Relaxed structures: C2/m ZnV2O6(001) on R-3m SrCN2(01-12)

4 cells of ZnV2O6(001) on 3 of SrCN2(01-12), with [010] along [20-2-1]; the film is strained by +4.8% and −2.8% in the plane and +0.5% along its normal. The learned potential PET-MAD placed the film on the substrate, for up to three pairs of terminations. DFT then relaxed up to 6 Å on each side of the interface, with the rest of the substrate held and the rest of the film rigid, and the same atoms of each slab alone.

The interface (18 C, 36 N, 96 O, 18 Sr, 32 V and 16 Zn atoms), relaxed in r2SCAN+rVV10:
216
Lattice="3.9522 5.533 0 -7.9044 5.533 0 0 0 56" pbc="T T F"
N 0.002 2.302 7.034
N -3.95 7.835 7.034
N 0.002 7.835 7.034
C 0.003 1.136 7.387
Sr -1.973 3.843 7.431
Sr 1.979 3.843 7.431
C -3.95 6.669 7.387
C 0.003 6.669 7.387
Sr -1.973 9.376 7.431
N -3.949 5.491 7.77
N 0.003 5.491 7.77
N -3.949 11.024 7.77
N -1.977 3.756 9.995
N 1.975 3.756 9.995
N -1.977 9.289 9.995
Sr -3.952 5.396 10.431
Sr 0.001 5.396 10.431
Sr -3.952 10.929 10.431
C -1.977 2.625 10.47
C -5.929 8.158 10.47
C -1.977 8.158 10.47
N -1.977 1.496 10.95
N -5.929 7.029 10.95
N -1.977 7.029 10.95
N -3.952 5.188 13.064
N 0 5.188 13.064
N -3.952 10.721 13.064
C -3.952 4.065 13.572
C 0 4.065 13.572
Sr -5.928 6.832 13.572
Sr -1.976 6.832 13.572
Sr 1.976 6.832 13.572
C -3.952 9.598 13.572
N -3.952 2.942 14.08
N 0 2.942 14.08
N -3.952 8.475 14.08
N -5.928 6.599 16.182
N -1.976 6.599 16.182
N 1.976 6.599 16.182
Sr 0 2.71 16.69
C -5.928 5.476 16.69
C -1.976 5.476 16.69
C 1.976 5.476 16.69
Sr -3.952 8.243 16.69
Sr 0 8.243 16.69
N -5.928 4.354 17.198
N -1.976 4.354 17.198
N 1.976 4.354 17.198
N 0.002 2.51 19.316
N -0.015 8.01 19.336
N -3.952 8.065 19.317
Sr -5.924 4.238 19.727
C -0.019 1.393 19.836
Sr -1.97 4.123 19.848
Sr 1.947 4.189 19.834
C -3.907 6.941 19.816
C -0.046 6.925 19.922
N -0.042 0.275 20.347
N -3.867 5.813 20.31
N -0.071 5.838 20.503
N -1.935 9.423 22.218
N 1.967 3.996 22.395
N -2.025 3.813 22.564
C 1.949 2.784 22.655
C -1.941 8.393 22.849
Sr -3.991 5.63 22.915
N -5.974 7.122 22.889
Sr -3.9 11.007 22.969
C -2.005 2.741 23.131
Sr 0.004 5.483 23.159
N -1.959 7.358 23.534
N -1.994 1.62 23.674
O -5.093 3.904 25.071
O -0.423 2.856 25.324
O 1.313 5.188 25.264
O -3.498 6.34 25.327
V -1.389 1.222 25.6
V -2.133 7.693 25.586
O -0.095 0.232 25.654
V 0.828 3.755 26.139
V -4.18 4.923 26.13
O -0.913 6.833 26.236
O -5.784 8.303 26.514
O -2.879 4.056 26.646
O -2.892 8.554 26.799
O -2.011 1.506 27.141
O -5.213 5.462 27.382
O 0.052 4.319 27.541
Zn 0.069 6.335 27.998
Zn -3.023 10.223 27.966
Zn -1.775 3.529 28.086
Zn -5.161 7.385 28.06
O 0.813 1.324 28.679
O 3.035 4.327 28.654
O -1.939 5.662 28.715
O -0.145 8.231 28.715
O -4.051 7.042 29.597
O -1.13 2.833 29.745
O 0.951 5.674 29.701
O -2.121 9.736 29.711
V 0.22 1.902 30.126
V 2.251 4.709 30.081
V -2.732 6.102 30.096
V -0.781 8.826 30.126
O 1.464 3.139 30.615
O -3.509 4.554 30.656
O -0.551 0.401 30.779
O -1.578 7.322 30.781
O -3.247 2.282 31.384
O -1.271 5.048 31.384
O -6.211 6.432 31.384
O -4.235 9.198 31.384
V -2.054 3.516 31.983
V -6.995 4.899 31.983
V -0.078 6.282 31.983
V -5.019 7.666 31.983
O -0.744 2.554 32.406
O 1.233 5.32 32.406
O -3.708 6.704 32.406
O -1.732 9.47 32.406
O -2.753 4.062 33.408
O -7.694 5.445 33.408
O -0.777 6.828 33.408
O -5.718 8.211 33.408
Zn 0.172 1.965 34.067
Zn -4.769 3.349 34.067
Zn 2.148 4.732 34.067
Zn -2.793 6.115 34.067
O 0.126 4.012 34.725
O -4.815 5.396 34.725
O 2.102 6.779 34.725
O -2.839 8.162 34.725
O -3.859 2.755 35.732
O -1.883 5.522 35.732
O -6.824 6.905 35.732
O -4.847 9.672 35.732
V -2.549 1.789 36.151
V -0.573 4.556 36.151
V -5.513 5.939 36.151
V -3.537 8.706 36.151
O -1.354 3.026 36.749
O -6.295 4.41 36.749
O 0.622 5.793 36.749
O -4.319 7.176 36.749
O -1.077 0.763 37.407
O 0.899 3.53 37.407
O -4.041 4.913 37.407
O -2.065 7.679 37.407
V 0.115 1.997 38.005
V -4.825 3.38 38.005
V 2.091 4.764 38.005
V -2.849 6.147 38.005
O -1.538 5.185 38.428
O -6.478 6.568 38.428
O 0.438 7.951 38.428
O -4.502 9.335 38.428
O -0.584 2.543 39.431
O -5.524 3.926 39.431
O 1.392 5.309 39.431
O -3.548 6.693 39.431
Zn -2.599 1.83 40.089
Zn -0.623 4.596 40.089
Zn -5.563 5.98 40.089
Zn -3.587 8.746 40.089
O -2.645 3.877 40.748
O -0.669 6.643 40.748
O -5.609 8.027 40.748
O -3.633 10.793 40.748
O -1.69 1.237 41.754
O 0.286 4.003 41.754
O -4.654 5.386 41.754
O -2.678 8.153 41.754
V -0.379 0.271 42.173
V 1.597 3.037 42.173
V -3.344 4.42 42.173
V -1.367 7.187 42.173
O 0.815 1.508 42.771
O -4.125 2.891 42.771
O 2.791 4.274 42.771
O -2.149 5.657 42.771
O -1.872 3.394 43.429
O -6.812 4.777 43.429
O 0.104 6.161 43.429
O -4.836 7.544 43.429
V -2.665 1.872 44.042
V -0.689 4.638 44.042
V -5.629 6.021 44.042
V -3.653 8.788 44.042
O -1.346 0.943 44.498
O 0.63 3.71 44.498
O -4.311 5.093 44.498
O -2.334 7.859 44.498
O -3.398 2.394 45.437
O -1.422 5.161 45.437
O -6.363 6.544 45.437
O -4.386 9.311 45.437
Zn -0.448 0.317 46.142
Zn 1.528 3.084 46.142
Zn -3.413 4.467 46.142
Zn -1.436 7.233 46.142
O -0.345 2.319 46.925
O -5.286 3.702 46.925
O 1.631 5.086 46.925
O -3.309 6.469 46.925
O -2.43 3.795 47.717
O -7.37 5.178 47.717
O -0.454 6.561 47.717
O -5.394 7.944 47.717
V -1.172 2.906 48.259
V -6.112 4.289 48.259
V 0.804 5.672 48.259
V -4.136 7.055 48.259
O -1.978 1.391 48.952
O -0.002 4.158 48.952
O -4.942 5.541 48.952
O -2.966 8.308 48.952

The strained slab of C2/m ZnV2O6(001) alone (96 O, 32 V and 16 Zn atoms), relaxed in r2SCAN+rVV10:
144
Lattice="3.9522 5.533 0 -7.9044 5.533 0 0 0 38.4" pbc="T T F"
O -0.465 2.416 7.337
O -5.406 3.8 7.337
O 1.511 5.183 7.337
O -3.43 6.566 7.337
V -1.261 0.895 8.021
V 0.715 3.662 8.021
V -4.226 5.045 8.021
V -2.25 7.812 8.021
O -2.963 4.15 8.549
O -7.903 5.533 8.549
O -0.987 6.917 8.549
O -5.926 8.3 8.549
O -2.074 1.471 9.368
O -0.098 4.237 9.368
O -5.039 5.62 9.368
O -3.063 8.387 9.368
Zn -1.992 3.486 10.139
Zn -6.933 4.869 10.139
Zn -0.016 6.253 10.139
Zn -4.957 7.635 10.139
O 0.969 1.402 10.835
O -3.971 2.785 10.835
O 2.946 4.168 10.835
O -1.995 5.552 10.835
O -1.09 2.854 11.78
O -6.031 4.238 11.78
O 0.886 5.621 11.78
O -4.055 7.004 11.78
V 0.229 1.926 12.232
V -4.711 3.309 12.232
V 2.206 4.692 12.232
V -2.735 6.075 12.232
O -0.558 0.4 12.838
O 1.418 3.167 12.838
O -3.523 4.55 12.838
O -1.546 7.317 12.838
O -3.246 2.28 13.508
O -1.27 5.047 13.508
O -6.211 6.43 13.508
O -4.234 9.196 13.508
V -2.054 3.514 14.107
V -6.994 4.897 14.107
V -0.078 6.281 14.107
V -5.018 7.664 14.107
O -0.743 2.552 14.529
O 1.233 5.319 14.529
O -3.707 6.702 14.529
O -1.731 9.468 14.529
O -2.753 4.06 15.532
O -7.693 5.443 15.532
O -0.777 6.826 15.532
O -5.717 8.21 15.532
Zn 0.172 1.964 16.19
Zn -4.768 3.347 16.19
Zn 2.148 4.73 16.19
Zn -2.792 6.114 16.19
O 0.126 4.011 16.848
O -4.814 5.394 16.848
O 2.102 6.777 16.848
O -2.838 8.16 16.848
O -3.859 2.754 17.855
O -1.883 5.52 17.855
O -6.823 6.903 17.855
O -4.847 9.67 17.855
V -2.549 1.788 18.274
V -0.572 4.554 18.274
V -5.513 5.938 18.274
V -3.537 8.704 18.274
O -1.354 3.025 18.872
O -6.294 4.408 18.872
O 0.622 5.791 18.872
O -4.318 7.174 18.872
O -1.077 0.761 19.53
O 0.899 3.528 19.53
O -4.041 4.911 19.53
O -2.065 7.678 19.53
V 0.116 1.996 20.129
V -4.824 3.379 20.129
V 2.092 4.762 20.129
V -2.849 6.145 20.129
O -1.538 5.183 20.551
O -6.478 6.566 20.551
O 0.439 7.95 20.551
O -4.502 9.333 20.551
O -0.583 2.541 21.554
O -5.524 3.925 21.554
O 1.393 5.308 21.554
O -3.547 6.691 21.554
Zn -2.599 1.828 22.212
Zn -0.623 4.595 22.212
Zn -5.563 5.978 22.212
Zn -3.587 8.745 22.212
O -2.645 3.875 22.871
O -0.669 6.641 22.871
O -5.609 8.025 22.871
O -3.633 10.791 22.871
O -1.689 1.235 23.878
O 0.287 4.001 23.878
O -4.654 5.385 23.878
O -2.677 8.151 23.878
V -0.379 0.269 24.296
V 1.597 3.036 24.296
V -3.343 4.419 24.296
V -1.367 7.185 24.296
O 0.816 1.506 24.895
O -4.125 2.889 24.895
O 2.792 4.272 24.895
O -2.148 5.656 24.895
O -1.871 3.393 25.552
O -6.811 4.776 25.552
O 0.105 6.159 25.552
O -4.835 7.542 25.552
V -2.665 1.87 26.165
V -0.689 4.636 26.165
V -5.629 6.02 26.165
V -3.653 8.786 26.165
O 0.63 3.708 26.621
O -4.31 5.091 26.621
O 2.606 6.474 26.621
O -2.334 7.858 26.621
O -3.398 2.393 27.56
O -1.422 5.159 27.56
O -6.362 6.543 27.56
O -4.386 9.309 27.56
Zn -0.448 0.315 28.265
Zn 1.528 3.082 28.265
Zn -3.412 4.465 28.265
Zn -1.436 7.232 28.265
O -0.345 2.317 29.048
O -5.285 3.701 29.048
O 1.631 5.084 29.048
O -3.309 6.467 29.048
O -2.429 3.793 29.84
O -7.37 5.176 29.84
O -0.453 6.56 29.84
O -5.394 7.943 29.84
V -1.171 2.904 30.383
V -6.112 4.287 30.383
V 0.805 5.67 30.383
V -4.136 7.054 30.383
O -1.977 1.39 31.076
O -0.001 4.156 31.076
O -4.942 5.539 31.076
O -2.965 8.306 31.076
